Relaxed point defects in NaSbGe3Te5 (Cm)

Each is one defect in a periodic cell, named by the atoms that it adds and removes. Nearby atoms may have rearranged, and its site needn't be the most stable one. Unless it was free, the lattice is the bulk crystal's, which may come from another functional.

Na in place of one Te atom (Ge15Na6Sb5Te24, charge -2, atomic moments summing to 0.5 μB), relaxed in r2SCAN+rVV10:
50
Lattice="-5.5968 0 9.2745 -7.2642 10.6 -0.0338 -7.2642 -10.6 -0.0338" pbc="T T T"
Te -1.952 -2.208 0.626
Te -1.954 2.208 0.621
Te -9.198 -4.265 0.758
Te -9.191 4.269 0.756
Te -9.232 -0.001 0.857
Sb -4.251 -0.003 1.709
Sb -11.113 -6.3 1.788
Sb -11.118 6.298 1.785
Sb -11.419 -1.909 2.007
Sb -11.429 1.914 1.991
Na -15.726 0.001 2.293
Te -13.278 -4.212 2.78
Te -5.985 -2.122 2.771
Te -5.986 2.125 2.773
Te -13.28 4.222 2.774
Ge -13.005 0.007 3.118
Ge -8.023 -0.001 3.741
Ge -8.067 -4.178 3.852
Ge -8.073 4.169 3.857
Ge -15.108 -2.251 4.003
Ge -15.098 2.245 4.002
Te -9.846 -6.338 4.493
Te -9.881 -2.098 4.541
Te -9.891 2.106 4.544
Te -9.85 6.344 4.499
Te -17.261 0.005 4.718
Ge -12.166 -4.238 5.514
Ge -4.775 -2.039 5.536
Ge -4.781 2.032 5.535
Ge -12.151 4.225 5.517
Te -13.934 -6.379 6.278
Te -6.632 0.004 6.312
Te -13.931 6.384 6.279
Te -13.906 -2.191 6.386
Te -13.902 2.197 6.388
Ge -15.872 -4.211 7.5
Ge -8.797 -2.171 7.458
Ge -16.067 -0.006 7.518
Ge -8.806 2.157 7.453
Ge -15.869 4.207 7.506
Te -10.596 -4.217 8.13
Te -17.826 -2.148 8.072
Te -17.828 2.147 8.077
Te -10.599 4.217 8.123
Te -10.603 -0.003 8.171
Na -19.779 -0.004 8.994
Na -12.668 -6.31 9.156
Na -12.722 -2.114 9.216
Na -12.72 2.112 9.217
Na -12.664 6.311 9.159

Ge in place of one Na atom (Ge16Na4Sb5Te25, charge +1), loosely relaxed in r2SCAN+rVV10:
50
Lattice="-5.5968 0 9.2745 -7.2642 10.6 -0.0338 -7.2642 -10.6 -0.0338" pbc="T T T"
Ge -14.533 -0.011 -0.016
Te -9.302 -4.232 0.735
Te -1.931 -2.076 0.698
Te -9.294 -0.008 0.713
Te -1.929 2.072 0.692
Te -9.295 4.221 0.731
Sb -11.294 -6.357 1.842
Sb -11.264 -2.125 1.759
Sb -11.261 2.112 1.759
Sb -11.296 6.344 1.84
Sb -3.949 0.002 1.859
Te -13.322 0 2.564
Te -5.995 -6.327 2.702
Te -6.005 -2.102 2.731
Te -6.01 2.114 2.734
Te -6.001 6.336 2.704
Ge -15.348 -2.132 3.727
Ge -15.347 2.118 3.724
Ge -8.075 -4.237 3.787
Ge -8.077 -0.011 3.83
Ge -8.075 4.221 3.787
Te -17.176 0.007 4.383
Te -9.908 -6.36 4.459
Te -9.901 -2.114 4.456
Te -9.902 2.119 4.453
Te -9.908 6.367 4.462
Ge -12.223 -4.227 5.394
Ge -4.984 -2.161 5.441
Ge -4.983 2.137 5.444
Ge -12.212 4.202 5.397
Ge -12.177 -0.017 5.461
Te -13.971 -6.325 6.229
Te -13.96 -2.098 6.2
Te -13.954 2.093 6.196
Te -13.964 6.325 6.224
Te -6.684 0 6.293
Ge -8.835 -2.116 7.448
Ge -8.836 2.091 7.449
Ge -16.11 -4.259 7.504
Ge -16.174 -0.014 7.542
Ge -16.105 4.224 7.504
Te -10.669 -0.006 7.988
Te -10.595 -4.223 8.087
Te -17.972 -2.112 8.113
Te -17.964 2.104 8.105
Te -10.602 4.209 8.083
Na -12.753 -6.289 9.104
Na -12.756 -2.137 9.104
Na -12.753 2.108 9.104
Na -12.752 6.284 9.099

Ge in place of one Na atom (Ge16Na4Sb5Te25, charge -1), loosely relaxed in r2SCAN+rVV10:
50
Lattice="-5.5968 0 9.2745 -7.2642 10.6 -0.0338 -7.2642 -10.6 -0.0338" pbc="T T T"
Te -9.298 -4.233 0.731
Te -1.938 -2.059 0.715
Te -1.943 2.055 0.712
Te -9.291 4.222 0.737
Te -9.261 -0.005 0.942
Sb -11.3 -2.106 1.742
Sb -3.83 -0.003 1.74
Sb -11.295 2.089 1.748
Sb -4.056 -4.198 1.828
Sb -4.045 4.185 1.835
Te -6.032 -6.322 2.715
Te -13.258 0 2.67
Te -6.039 6.327 2.714
Te -5.965 -2.062 2.763
Te -5.955 2.062 2.773
Ge -8.292 -0.011 3.558
Ge -8.073 -4.202 3.773
Ge -15.389 -2.089 3.781
Ge -15.389 2.071 3.786
Ge -8.074 4.189 3.78
Te -9.895 -6.366 4.482
Te -9.964 -2.104 4.517
Te -9.964 2.108 4.522
Te -9.894 6.371 4.485
Te -17.189 0.005 4.638
Ge -12.267 -4.243 5.359
Ge -12.116 -0.011 5.419
Ge -12.254 4.22 5.367
Ge -4.924 -2.119 5.468
Ge -4.913 2.093 5.476
Te -13.938 -2.112 6.236
Te -13.934 2.108 6.242
Te -6.702 -4.236 6.265
Te -6.704 4.238 6.273
Te -6.578 -0.002 6.448
Ge -16.227 -0.012 7.258
Ge -8.86 -2.084 7.364
Ge -8.861 2.064 7.364
Ge -16.075 -4.264 7.455
Ge -16.067 4.232 7.465
Te -10.653 -0.006 7.996
Te -10.596 -4.215 8.114
Te -17.941 -2.094 8.063
Te -17.928 2.089 8.07
Te -10.598 4.205 8.109
Na -12.763 -6.322 9.098
Na -12.763 -2.099 9.143
Ge -5.592 -0.013 9.119
Na -12.747 2.086 9.149
Na -12.766 6.305 9.095

Ge in place of one Sb atom (Ge16Na5Sb4Te25, charge -1), relaxed in r2SCAN+rVV10:
50
Lattice="-5.5968 0 9.2745 -7.2642 10.6 -0.0338 -7.2642 -10.6 -0.0338" pbc="T T T"
Te -9.277 -4.26 0.727
Te -9.289 -0.008 0.742
Te -9.28 4.242 0.731
Te -2.091 -2.071 0.789
Te -2.091 2.056 0.79
Sb -4.012 -4.206 1.842
Sb -11.289 -2.124 1.786
Sb -11.291 2.104 1.792
Sb -4.012 4.192 1.841
Ge -3.924 -0.007 1.883
Te -13.299 -0.004 2.641
Te -6.047 -6.36 2.711
Te -6.008 -2.08 2.712
Te -6.001 2.072 2.708
Te -6.046 6.357 2.712
Ge -8.024 -4.196 3.747
Ge -15.346 -2.118 3.755
Ge -8.089 -0.011 3.782
Ge -15.349 2.099 3.758
Ge -8.029 4.183 3.75
Te -9.903 -6.359 4.445
Te -9.918 -2.111 4.445
Te -2.677 -0.001 4.437
Te -9.918 2.111 4.444
Te -9.898 6.357 4.448
Ge -12.23 -4.265 5.37
Ge -4.953 -2.124 5.36
Ge -12.143 -0.013 5.445
Ge -4.945 2.101 5.36
Ge -12.227 4.241 5.371
Te -13.939 -2.115 6.228
Te -6.686 -0.003 6.248
Te -13.937 2.11 6.227
Te -6.68 4.233 6.248
Te -13.944 6.361 6.215
Ge -16.088 -4.262 7.493
Ge -8.87 -2.109 7.545
Ge -16.09 -0.015 7.493
Ge -8.876 2.082 7.546
Ge -16.088 4.23 7.491
Te -10.641 -4.261 8.107
Te -17.879 -2.136 8.072
Te -10.686 -0.011 8.054
Te -17.879 2.116 8.07
Te -10.645 4.242 8.107
Na -12.807 -6.433 9.114
Na -12.761 -2.138 9.126
Na -12.769 2.112 9.127
Na -12.814 6.411 9.122
Na -12.77 10.589 9.087

Ge in place of one Te atom (Ge16Na5Sb5Te24, charge -2), relaxed in r2SCAN+rVV10:
50
Lattice="-5.5968 0 9.2745 -7.2642 10.6 -0.0338 -7.2642 -10.6 -0.0338" pbc="T T T"
Te -9.269 -4.247 0.684
Te -2.043 -2.118 0.738
Te -9.325 -0.008 0.685
Te -2.046 2.108 0.739
Te -9.265 4.234 0.687
Sb -11.305 -2.09 1.788
Sb -11.305 2.08 1.788
Sb -4.044 4.268 1.832
Sb -11.306 6.322 1.798
Sb -3.809 -0.003 2.123
Te -13.333 -0.001 2.616
Te -6.07 -6.376 2.712
Te -6.018 -2.131 2.713
Te -6.019 2.127 2.714
Te -6.077 6.378 2.712
Ge -8.058 -0.009 3.735
Ge -7.989 -4.223 3.785
Ge -7.993 4.208 3.782
Ge -15.54 -1.916 3.866
Ge -15.547 1.896 3.866
Te -9.923 -6.371 4.435
Te -9.923 -2.095 4.403
Te -9.925 2.093 4.402
Te -9.922 6.369 4.434
Ge -17.24 -0.005 4.532
Ge -12.24 -4.287 5.357
Ge -4.734 -1.953 5.379
Ge -12.125 -0.01 5.43
Ge -4.742 1.938 5.38
Ge -12.241 4.264 5.362
Te -13.91 -6.395 6.197
Te -13.951 -2.107 6.219
Te -6.667 -0.004 6.217
Te -13.952 2.101 6.218
Te -13.911 6.387 6.2
Ge -16.028 -4.288 7.44
Ge -16.167 -0.013 7.367
Ge -16.024 4.262 7.444
Ge -8.854 -2.109 7.537
Ge -8.852 2.087 7.535
Te -10.683 -0.006 7.947
Te -17.898 -2.151 7.993
Te -17.899 2.136 7.994
Te -10.63 -4.254 8.088
Te -10.632 4.236 8.084
Na -12.767 -6.389 9.096
Na -12.745 -2.102 9.109
Na -5.508 -0.008 9.088
Na -12.744 2.08 9.109
Na -12.764 6.371 9.092

Ge in place of one Te atom (Ge16Na5Sb5Te24, charge -1, atomic moments summing to 0.6 μB), relaxed in r2SCAN+rVV10:
50
Lattice="-5.5968 0 9.2745 -7.2642 10.6 -0.0338 -7.2642 -10.6 -0.0338" pbc="T T T"
Te -9.271 -4.25 0.7
Te -2.058 -2.116 0.728
Te -9.311 -0.007 0.709
Te -2.059 2.1 0.735
Te -9.27 4.234 0.702
Sb -4.051 -4.27 1.804
Sb -11.291 -2.103 1.806
Sb -11.292 2.084 1.807
Sb -4.057 4.258 1.805
Sb -3.863 -0.012 2.055
Te -13.307 -0.006 2.622
Te -6.07 -6.371 2.715
Te -6.035 -2.13 2.704
Te -6.037 2.118 2.705
Te -6.074 6.37 2.717
Ge -7.982 -4.224 3.779
Ge -8.038 -0.011 3.774
Ge -7.977 4.209 3.784
Ge -15.559 -1.935 3.877
Ge -15.575 1.918 3.887
Te -9.915 -6.384 4.422
Te -9.928 -2.108 4.411
Te -9.925 2.104 4.414
Te -9.911 6.384 4.423
Ge -10.004 10.59 4.504
Ge -12.236 -4.272 5.364
Ge -4.745 -2.005 5.383
Ge -12.129 -0.005 5.412
Ge -4.749 1.975 5.38
Ge -12.228 4.261 5.361
Te -13.904 -6.409 6.204
Te -13.953 -2.119 6.197
Te -6.652 -0.005 6.228
Te -13.953 2.124 6.191
Te -13.902 6.409 6.203
Ge -16.025 -4.269 7.463
Ge -8.857 -2.114 7.519
Ge -16.113 -0.011 7.453
Ge -8.853 2.095 7.523
Ge -16.028 4.247 7.469
Te -17.888 -2.132 7.984
Te -10.678 -0.003 7.963
Te -17.889 2.122 7.988
Te -10.634 -4.26 8.074
Te -10.631 4.249 8.071
Na -12.767 -6.39 9.101
Na -12.746 -2.105 9.099
Na -5.506 -0.013 9.101
Na -12.747 2.092 9.1
Na -12.763 6.37 9.102

Sb in place of one Na atom (Ge15Na4Sb6Te25, charge +2), loosely relaxed in r2SCAN+rVV10:
50
Lattice="-5.5968 0 9.2745 -7.2642 10.6 -0.0338 -7.2642 -10.6 -0.0338" pbc="T T T"
Sb -14.504 -0.001 -0.064
Te -9.296 -4.242 0.747
Te -1.991 -2.119 0.719
Te -9.272 0.002 0.749
Te -1.988 2.135 0.714
Te -9.293 4.242 0.748
Sb -11.234 -2.135 1.757
Sb -11.231 2.136 1.759
Sb -11.334 -6.32 1.869
Sb -3.992 0.007 1.899
Sb -11.335 6.327 1.863
Te -13.293 0.006 2.628
Te -6.012 -6.344 2.71
Te -6.022 -2.105 2.747
Te -6.018 6.366 2.713
Te -6.025 2.128 2.751
Ge -8.074 -4.241 3.799
Ge -15.355 -2.124 3.752
Ge -8.132 -0.004 3.766
Ge -15.354 2.123 3.75
Ge -8.076 4.241 3.801
Te -17.196 0.011 4.411
Te -9.922 -6.351 4.466
Te -9.906 -2.112 4.451
Te -9.908 2.127 4.45
Te -9.922 6.369 4.466
Ge -12.215 -4.219 5.405
Ge -4.98 -2.152 5.435
Ge -4.979 2.143 5.44
Ge -12.207 4.212 5.408
Ge -12.143 -0.008 5.523
Te -13.968 -6.314 6.235
Te -13.952 -2.088 6.21
Te -13.948 2.098 6.207
Te -13.965 6.326 6.232
Te -6.701 0.005 6.251
Ge -8.858 -2.113 7.441
Ge -8.858 2.105 7.442
Ge -16.046 -4.318 7.5
Ge -16.113 -0.005 7.549
Ge -16.041 4.3 7.502
Te -10.68 0 7.984
Te -10.594 -4.213 8.08
Te -17.904 -2.132 8.076
Te -17.897 2.135 8.069
Te -10.603 4.215 8.076
Na -12.727 -6.303 9.096
Na -12.753 -2.133 9.113
Na -12.749 2.129 9.113
Na -12.735 6.307 9.101

Sb in place of one Na atom (Ge15Na4Sb6Te25, charge +1, atomic moments summing to 0.5 μB), loosely relaxed in r2SCAN+rVV10:
50
Lattice="-5.5968 0 9.2745 -7.2642 10.6 -0.0338 -7.2642 -10.6 -0.0338" pbc="T T T"
Te -1.984 -2.108 0.732
Te -1.983 2.12 0.729
Te -9.29 -4.247 0.753
Te -9.289 4.251 0.757
Te -9.25 0.001 0.896
Sb -11.271 -2.106 1.744
Sb -11.264 2.106 1.748
Sb -3.966 0.005 1.754
Sb -4.077 -4.248 1.887
Sb -4.07 4.254 1.889
Te -6.028 -6.335 2.724
Te -13.269 0.01 2.678
Te -6.035 6.353 2.725
Te -6.004 -2.079 2.768
Te -5.999 2.101 2.774
Ge -8.276 -0.003 3.539
Ge -8.082 -4.226 3.793
Ge -15.362 -2.097 3.806
Ge -15.362 2.095 3.809
Ge -8.083 4.223 3.798
Te -9.909 -6.352 4.485
Te -9.941 -2.107 4.473
Te -9.941 2.126 4.478
Te -9.91 6.371 4.483
Te -17.169 0.013 4.594
Ge -12.229 -4.23 5.388
Ge -4.96 -2.128 5.429
Ge -12.146 -0.005 5.446
Ge -4.952 2.119 5.436
Ge -12.222 4.22 5.39
Te -13.966 -6.336 6.247
Te -13.926 -2.099 6.242
Te -13.922 2.11 6.245
Te -13.965 6.35 6.24
Te -6.633 0.007 6.319
Ge -16.184 -0.004 7.283
Ge -8.861 -2.104 7.417
Ge -8.859 2.095 7.418
Ge -16.017 -4.339 7.488
Ge -16.013 4.324 7.492
Te -10.67 0.002 8.033
Te -10.594 -4.207 8.106
Te -17.881 -2.125 8.068
Te -17.869 2.131 8.072
Te -10.597 4.209 8.104
Na -12.726 -6.318 9.096
Na -12.769 -2.12 9.142
Na -12.769 2.115 9.149
Na -12.73 6.318 9.094
Sb -5.57 -0.002 9.157

Sb in place of one Ge atom (Ge14Na5Sb6Te25, charge +1), relaxed in r2SCAN+rVV10:
50
Lattice="-5.5968 0 9.2745 -7.2642 10.6 -0.0338 -7.2642 -10.6 -0.0338" pbc="T T T"
Te -9.292 -4.243 0.733
Te -9.283 -0.007 0.736
Te -9.289 4.223 0.73
Te -2.019 -2.138 0.771
Te -2.019 2.124 0.77
Sb -11.25 -6.377 1.801
Sb -11.254 -2.147 1.762
Sb -11.25 2.126 1.765
Sb -11.248 6.354 1.796
Sb -3.969 -0.011 1.893
Te -13.327 -0.001 2.628
Te -6.039 -6.357 2.711
Te -6.024 -2.12 2.724
Te -6.026 2.116 2.724
Te -6.039 6.351 2.711
Ge -15.331 -2.147 3.729
Ge -15.332 2.121 3.732
Ge -8.01 -4.298 3.787
Ge -8.049 -0.014 3.774
Ge -8.014 4.269 3.787
Te -9.898 -6.36 4.444
Te -9.881 -2.145 4.433
Te -17.165 -0.002 4.432
Te -9.885 2.138 4.43
Te -9.898 6.358 4.442
Ge -12.175 -4.28 5.368
Ge -4.957 -2.128 5.402
Sb -12.118 -0.021 5.399
Ge -4.954 2.1 5.407
Ge -12.177 4.249 5.372
Te -13.93 -6.364 6.227
Te -6.682 -0.004 6.243
Te -13.975 2.187 6.25
Te -13.931 6.357 6.226
Te -13.971 -2.195 6.252
Ge -16.106 -4.27 7.498
Ge -8.821 -2.152 7.514
Ge -16.085 -0.019 7.503
Ge -8.821 2.115 7.516
Ge -16.107 4.235 7.498
Te -10.62 -4.245 8.082
Te -17.88 -2.128 8.074
Te -10.621 -0.012 8.087
Te -17.878 2.104 8.071
Te -10.621 4.225 8.086
Na -12.747 -6.366 9.107
Na -12.738 -2.134 9.124
Na -5.518 -0.013 9.091
Na -12.739 2.104 9.123
Na -12.748 6.346 9.107

Sb in place of one Ge atom (Ge14Na5Sb6Te25, charge -1), loosely relaxed in r2SCAN+rVV10:
50
Lattice="-5.5968 0 9.2745 -7.2642 10.6 -0.0338 -7.2642 -10.6 -0.0338" pbc="T T T"
Te -9.299 -4.245 0.711
Te -2.062 -2.111 0.747
Te -2.064 2.11 0.745
Te -9.298 4.242 0.711
Te -9.318 -0.002 0.862
Sb -11.281 -2.05 1.715
Sb -11.282 2.044 1.716
Sb -4.027 -4.22 1.816
Sb -3.874 -0.004 1.797
Sb -4.028 4.211 1.814
Te -13.3 0.002 2.549
Te -6.076 -6.347 2.731
Te -6.011 -2.077 2.73
Te -6.01 2.082 2.731
Te -6.082 6.351 2.734
Ge -8.121 -0.004 3.732
Ge -7.978 -4.273 3.756
Ge -15.352 -2.082 3.782
Ge -15.357 2.073 3.783
Ge -7.974 4.266 3.759
Te -9.897 -6.367 4.445
Te -9.897 6.379 4.448
Te -9.928 -2.119 4.497
Te -9.934 2.128 4.499
Te -17.162 0.007 4.649
Ge -12.211 -4.268 5.355
Ge -4.914 -2.089 5.421
Ge -4.908 2.07 5.425
Ge -12.211 4.25 5.354
Sb -11.942 -0.003 5.501
Te -13.936 -6.384 6.235
Te -6.676 -4.208 6.265
Te -13.952 -2.172 6.273
Te -6.686 0.002 6.281
Te -13.955 2.181 6.273
Ge -16.148 -0.007 7.278
Ge -8.857 -2.124 7.413
Ge -8.862 2.105 7.414
Ge -16.093 -4.262 7.459
Ge -16.093 4.247 7.462
Te -17.877 -2.117 8.004
Te -17.878 2.115 8.007
Te -10.632 -4.23 8.092
Te -10.634 4.227 8.092
Te -10.643 -0.003 8.227
Na -12.749 -6.378 9.11
Na -5.504 -0.008 9.097
Na -12.748 6.372 9.107
Na -12.778 -2.122 9.154
Na -12.779 2.112 9.155

Sb in place of one Te atom (Ge15Na5Sb6Te24, charge +1), relaxed in r2SCAN+rVV10:
50
Lattice="-5.5968 0 9.2745 -7.2642 10.6 -0.0338 -7.2642 -10.6 -0.0338" pbc="T T T"
Te -2.054 -2.103 0.74
Te -2.06 2.102 0.741
Te -9.28 -4.242 0.765
Te -9.273 0 0.769
Te -9.277 4.238 0.765
Sb -4.028 -4.256 1.812
Sb -11.272 -2.115 1.818
Sb -11.271 2.114 1.824
Sb -4.034 4.259 1.814
Sb -3.937 -0.002 1.928
Te -13.272 0.008 2.647
Te -6.034 -6.367 2.705
Te -6.021 -2.12 2.722
Te -6.022 2.125 2.723
Te -6.039 6.379 2.705
Ge -8.061 -4.224 3.771
Ge -15.418 -2.089 3.8
Ge -8.08 -0.001 3.782
Ge -15.421 2.091 3.804
Ge -8.055 4.225 3.78
Te -9.909 -6.343 4.433
Te -9.917 -2.106 4.444
Sb -17.219 0.003 4.445
Te -9.917 2.124 4.444
Te -9.904 6.363 4.438
Ge -12.212 -4.271 5.352
Ge -4.891 -2.067 5.38
Ge -12.2 -0.008 5.406
Ge -4.89 2.055 5.381
Ge -12.21 4.268 5.355
Te -13.904 -6.405 6.201
Te -6.644 -4.182 6.231
Te -13.931 -2.136 6.199
Te -6.658 0.005 6.242
Te -13.93 2.146 6.196
Ge -16.064 -4.24 7.518
Ge -8.848 -2.135 7.509
Ge -16.053 0.002 7.546
Ge -8.854 2.132 7.508
Ge -16.052 4.243 7.524
Te -17.853 -2.1 8.044
Te -10.659 0.002 7.971
Te -17.849 2.117 8.045
Te -10.618 -4.25 8.081
Te -10.629 4.254 8.07
Na -12.763 -6.358 9.096
Na -12.749 -2.122 9.107
Na -20.025 0.001 9.054
Na -12.747 2.114 9.109
Na -12.766 6.359 9.095

Sb in place of one Te atom (Ge15Na5Sb6Te24, charge -1), relaxed in r2SCAN+rVV10:
50
Lattice="-5.5968 0 9.2745 -7.2642 10.6 -0.0338 -7.2642 -10.6 -0.0338" pbc="T T T"
Te -9.277 -4.239 0.714
Te -2.051 -2.11 0.745
Te -9.297 0 0.739
Te -2.052 2.113 0.747
Te -9.276 4.241 0.714
Sb -11.294 -6.341 1.799
Sb -11.301 -2.101 1.799
Sb -11.3 2.099 1.798
Sb -11.292 6.343 1.798
Sb -3.919 -0.001 1.982
Te -13.32 0.005 2.633
Te -6.049 -6.358 2.717
Te -6.03 -2.118 2.732
Te -6.031 2.13 2.731
Te -6.056 6.372 2.718
Ge -8.056 -4.236 3.796
Ge -15.412 -2.052 3.803
Ge -8.085 -0.003 3.761
Ge -15.41 2.045 3.801
Ge -8.056 4.229 3.794
Te -9.928 -2.102 4.431
Te -9.929 2.117 4.433
Te -9.921 -6.357 4.451
Sb -17.228 0.005 4.509
Te -9.921 6.367 4.452
Ge -12.237 -4.263 5.376
Ge -4.896 -2.071 5.415
Ge -12.158 -0.005 5.424
Ge -4.897 2.055 5.413
Ge -12.237 4.252 5.378
Te -13.948 -6.359 6.221
Te -13.95 -2.109 6.224
Te -6.687 0.002 6.245
Te -13.948 2.119 6.224
Te -13.948 6.366 6.223
Ge -16.065 -4.267 7.48
Ge -8.866 -2.114 7.531
Ge -16.13 -0.007 7.485
Ge -8.865 2.101 7.532
Ge -16.064 4.253 7.48
Te -17.895 -2.135 8.036
Te -10.686 0 7.972
Te -17.895 2.134 8.036
Te -10.64 -4.248 8.102
Te -10.641 4.245 8.101
Na -12.774 -6.384 9.111
Na -12.749 -2.102 9.117
Na -5.508 -0.002 9.116
Na -12.751 2.099 9.12
Na -12.773 6.379 9.111

Te in place of one Na atom (Ge15Na4Sb5Te26, charge +1), relaxed in r2SCAN+rVV10:
50
Lattice="-5.5968 0 9.2745 -7.2642 10.6 -0.0338 -7.2642 -10.6 -0.0338" pbc="T T T"
Te -9.312 -4.245 0.716
Te -1.905 -2.079 0.716
Te -9.337 0 0.706
Te -1.903 2.097 0.709
Te -9.308 4.25 0.723
Sb -11.218 -2.085 1.801
Sb -4.036 0.005 1.775
Sb -11.215 2.085 1.804
Sb -11.309 -6.348 1.863
Sb -11.312 6.355 1.859
Te -6.029 -2.085 2.649
Te -6.005 -6.335 2.712
Te -6.03 2.109 2.654
Te -6.01 6.357 2.715
Te -13.138 0.007 2.987
Ge -8.113 -0.001 3.658
Ge -8.055 -4.27 3.765
Ge -15.348 -2.08 3.817
Ge -15.346 2.075 3.822
Ge -8.055 4.268 3.768
Te -9.904 -2.125 4.404
Te -9.905 2.144 4.406
Te -9.915 -6.363 4.46
Te -17.161 0.009 4.507
Te -9.913 6.383 4.459
Ge -12.205 -4.221 5.4
Ge -4.981 -2.074 5.419
Ge -4.979 2.058 5.418
Ge -12.194 4.21 5.406
Ge -12.108 -0.005 5.532
Te -6.816 0.004 6.099
Te -6.716 -4.248 6.247
Te -13.936 -2.098 6.244
Te -13.933 2.111 6.247
Te -6.717 4.257 6.249
Ge -16.185 -0.008 7.37
Ge -16.054 -4.342 7.49
Ge -8.788 -2.081 7.502
Ge -8.789 2.071 7.503
Ge -16.052 4.325 7.501
Te -10.706 -8.494 7.974
Te -10.714 8.497 7.977
Te -10.582 -4.188 8.07
Te -10.586 4.191 8.065
Te -10.592 0.001 8.226
Na -12.705 -6.293 9.082
Na -12.797 -2.129 9.102
Na -12.797 2.128 9.107
Na -12.71 6.299 9.084
Te -20.023 0.002 9.151

Te in place of one Na atom (Ge15Na4Sb5Te26, charge +3), loosely relaxed in r2SCAN+rVV10:
50
Lattice="-5.5968 0 9.2745 -7.2642 10.6 -0.0338 -7.2642 -10.6 -0.0338" pbc="T T T"
Te -9.297 -4.257 0.747
Te -2.028 -2.132 0.729
Te -2.026 2.148 0.721
Te -9.219 0.003 0.818
Te -9.294 4.259 0.751
Sb -11.219 -2.146 1.739
Sb -11.215 2.151 1.74
Sb -4.074 -4.26 1.885
Sb -3.993 0.007 1.913
Sb -4.072 4.268 1.89
Te -13.27 0.007 2.62
Te -6.017 -6.358 2.695
Te -6.023 6.381 2.696
Te -6.031 -2.111 2.76
Te -6.031 2.129 2.759
Ge -15.354 -2.126 3.743
Ge -8.176 -0.005 3.745
Ge -15.351 2.125 3.742
Ge -8.052 -4.246 3.805
Ge -8.056 4.244 3.805
Te -9.906 -2.125 4.441
Te -17.207 0.011 4.404
Te -9.907 2.138 4.44
Te -9.924 -6.353 4.45
Te -9.924 6.37 4.45
Ge -12.209 -4.221 5.388
Ge -4.963 -2.132 5.422
Ge -4.962 2.127 5.425
Ge -12.2 4.214 5.393
Ge -12.139 -0.007 5.492
Te -13.958 -6.311 6.235
Te -13.939 -2.082 6.194
Te -13.936 2.091 6.189
Te -13.956 6.323 6.233
Te -6.683 0.007 6.272
Ge -8.865 -2.1 7.418
Ge -8.866 2.094 7.418
Ge -16.014 -4.361 7.503
Ge -16.009 4.347 7.508
Ge -16.026 -0.006 7.581
Te -10.711 0 7.928
Te -17.845 -2.119 8.043
Te -17.837 2.121 8.035
Te -10.591 -4.209 8.056
Te -10.595 4.21 8.052
Na -12.706 -6.335 9.081
Na -12.75 -2.136 9.111
Na -12.747 2.133 9.109
Na -12.711 6.335 9.081
Te -20.087 0.001 9.195

Te in place of one Na atom (Ge15Na4Sb5Te26, charge -1), relaxed in r2SCAN+rVV10:
50
Lattice="-5.5968 0 9.2745 -7.2642 10.6 -0.0338 -7.2642 -10.6 -0.0338" pbc="T T T"
Te -9.3 -4.242 0.701
Te -9.353 0.048 0.739
Te -9.286 4.311 0.726
Te -2.163 -2.261 0.828
Te -1.903 1.97 0.756
Sb -4.057 -4.23 1.791
Sb -11.216 -2.06 1.823
Sb -4.048 -0.032 1.795
Sb -11.287 2.119 1.82
Sb -4.033 4.199 1.886
Te -6.113 -2.092 2.637
Te -6.038 2.126 2.718
Te -6.023 6.345 2.696
Te -6.205 -6.471 2.788
Te -13.134 0.02 2.988
Ge -8.084 0.017 3.711
Ge -8.084 4.26 3.745
Ge -8.003 -4.258 3.787
Ge -15.382 -2.054 3.818
Ge -15.273 2.154 3.797
Te -9.953 -2.101 4.424
Te -9.941 2.162 4.422
Te -9.928 6.423 4.405
Te -9.951 -6.347 4.477
Te -17.222 -0.001 4.529
Ge -12.219 -4.219 5.368
Ge -4.911 -2.022 5.376
Ge -12.2 4.269 5.381
Ge -12.114 0.012 5.547
Ge -4.926 2.073 5.465
Te -6.652 -4.161 6.233
Te -13.973 -2.099 6.243
Te -6.785 0.023 6.178
Te -13.891 2.175 6.282
Te -6.736 4.282 6.279
Ge -16.131 0.091 7.329
Ge -16.066 4.261 7.428
Ge -16.031 -4.38 7.488
Ge -8.772 2.03 7.55
Ge -8.872 -2.159 7.553
Te -10.66 8.559 7.893
Te -10.569 -8.347 7.995
Te -10.672 -4.268 8.04
Te -10.606 4.188 8.092
Te -10.639 0.002 8.236
Na -12.755 -6.39 9.129
Na -12.819 -2.12 9.08
Na -12.698 6.404 9.075
Te -19.85 -0.256 9.185
Na -12.793 2.15 9.158

Te in place of one Na atom (Ge15Na4Sb5Te26, charge +2, atomic moments summing to 0.6 μB), relaxed in r2SCAN+rVV10:
50
Lattice="-5.5968 0 9.2745 -7.2642 10.6 -0.0338 -7.2642 -10.6 -0.0338" pbc="T T T"
Te -9.297 -4.256 0.737
Te -1.949 -2.112 0.727
Te -9.282 0.003 0.715
Te -1.948 2.127 0.722
Te -9.295 4.26 0.74
Sb -11.212 -2.119 1.782
Sb -4.025 0.006 1.788
Sb -11.208 2.12 1.78
Sb -11.324 -6.324 1.866
Sb -11.326 6.331 1.861
Te -5.996 -6.341 2.711
Te -13.266 -4.234 2.68
Te -6.028 -2.095 2.713
Te -6.027 2.121 2.717
Te -13.203 0.006 2.808
Ge -8.139 -0.003 3.693
Ge -8.055 -4.253 3.785
Ge -15.366 -2.095 3.778
Ge -15.364 2.095 3.781
Ge -8.058 4.253 3.788
Te -9.894 -2.119 4.438
Te -17.187 0.011 4.441
Te -9.896 2.136 4.436
Te -9.92 -6.355 4.458
Te -9.922 6.378 4.458
Ge -12.201 -4.217 5.406
Ge -4.976 -2.112 5.415
Ge -12.193 -0.007 5.431
Ge -4.969 2.102 5.418
Ge -12.191 4.21 5.409
Te -6.768 0.007 6.14
Te -13.964 -6.32 6.229
Te -13.947 -2.091 6.217
Te -13.939 2.103 6.219
Te -13.962 6.332 6.223
Ge -16.028 -4.361 7.501
Ge -8.827 -2.088 7.462
Ge -16.125 -0.004 7.459
Ge -8.824 2.076 7.465
Ge -16.029 4.339 7.506
Te -17.924 -2.115 8.026
Te -17.919 2.119 8.017
Te -10.58 -4.195 8.065
Te -10.603 0 8.143
Te -10.582 4.197 8.062
Na -12.71 -6.297 9.092
Na -12.77 -2.144 9.104
Te -20.072 -0.006 9.137
Na -12.764 2.141 9.107
Na -12.712 6.296 9.092
